Relaxed structures: P6/mmm ScB2(10-11) on Fm-3m TiN(100)

2 cells of ScB2(10-11) on 3 of TiN(100), with [1-210] along [011]; the film is strained by +0.7% and −4.8% in the plane and +0.5% along its normal. The learned potential PET-MAD placed the film on the substrate, for up to three pairs of terminations. DFT then relaxed up to 6 Å on each side of the interface, with the rest of the substrate held and the rest of the film rigid, and the same atoms of each slab alone.

The interface (24 B, 18 N, 12 Sc and 18 Ti atoms), relaxed in r2SCAN+rVV10:
72
Lattice="2.9929 0 0 0 8.9787 0 0 0 38.4" pbc="T T F"
N 0.001 0 7.254
N 0.001 2.993 7.254
N 0.001 5.985 7.254
Ti 1.496 1.494 7.436
Ti 1.496 4.487 7.436
Ti 1.496 7.48 7.436
N 1.496 1.495 9.417
Ti 2.991 2.991 9.438
N 1.496 4.488 9.417
Ti 2.991 5.984 9.438
N 1.496 7.481 9.417
Ti 2.991 8.977 9.438
Ti 1.494 1.496 11.518
N 2.992 2.992 11.547
Ti 1.494 4.489 11.518
N 2.992 5.984 11.547
Ti 1.494 7.482 11.518
N 2.992 8.977 11.547
N 1.495 1.488 13.636
Ti 2.992 5.952 13.634
N 1.495 7.449 13.593
Ti 2.992 2.987 13.668
N 1.495 4.467 13.659
Ti 2.992 8.958 13.653
Ti 1.495 1.512 15.684
N 2.992 5.932 15.742
Ti 1.496 7.431 15.671
N 2.992 8.964 15.725
Ti 1.496 4.395 15.843
N 2.992 2.945 15.859
N 1.496 7.46 17.687
Ti 2.992 8.858 17.698
Ti 2.993 6.028 17.847
N 1.496 4.483 17.963
Ti 0 2.963 18.124
N 1.497 1.147 18.774
B 1.497 2.167 19.923
B 0.001 6.723 20.14
Sc 1.497 4.771 20.21
Sc 0.001 0.231 20.412
B 0.001 2.784 20.599
B 1.497 7.239 20.788
B 0.001 3.885 22.075
B 1.497 8.381 22.18
Sc 1.497 1.922 22.481
Sc 0.001 6.397 22.531
B 1.497 4.416 22.817
B 0.001 8.951 22.879
B 0.001 1.074 24.299
B 1.497 5.533 24.292
Sc 0.001 3.571 24.634
Sc 1.498 8.065 24.655
B 1.497 1.614 25.011
B 0.001 6.104 25.011
B 1.498 2.73 26.455
B 0.001 7.219 26.455
Sc 0.001 0.751 26.81
Sc 1.498 5.24 26.81
B 0.001 3.275 27.165
B 1.498 7.765 27.165
B 0 4.37 28.625
B 1.497 8.86 28.625
Sc 1.497 2.401 28.922
Sc 0.001 6.891 28.922
B 0.001 0.411 29.336
B 1.498 4.9 29.336
B 0.002 1.58 30.803
B 1.498 6.069 30.803
Sc 0 4.082 31.195
Sc 1.496 8.571 31.195
B 1.499 2.162 31.282
B 0.003 6.652 31.282

The strained slab of P6/mmm ScB2(10-11) alone (24 B and 12 Sc atoms), relaxed in r2SCAN+rVV10:
36
Lattice="2.9929 0 0 0 8.9787 0 0 0 25.6" pbc="T T F"
B 1.518 1.375 7.253
Sc 1.518 3.943 7.327
B 0.022 5.865 7.253
Sc 0.022 8.432 7.327
B 0.022 1.955 7.746
B 1.518 6.444 7.746
B 0.022 3.146 9.189
B 1.519 7.635 9.189
Sc 1.519 1.135 9.593
Sc 0.022 5.624 9.593
B 1.518 3.665 9.903
B 0.022 8.154 9.903
B 0.022 0.285 11.364
B 1.518 4.774 11.364
Sc 0.022 2.803 11.7
Sc 1.519 7.292 11.7
B 1.518 0.832 12.079
B 0.022 5.321 12.079
B 1.519 1.947 13.523
B 0.023 6.437 13.523
Sc 1.519 4.458 13.878
Sc 0.023 8.947 13.878
B 0.023 2.493 14.233
B 1.519 6.982 14.233
B 0.021 3.588 15.694
B 1.518 8.078 15.694
Sc 1.518 1.619 15.99
Sc 0.022 6.108 15.99
B 1.519 4.118 16.404
B 0.022 8.607 16.404
B 0.023 0.797 17.871
B 1.519 5.287 17.871
Sc 0.021 3.299 18.264
Sc 1.518 7.789 18.264
B 1.52 1.38 18.35
B 0.024 5.869 18.35
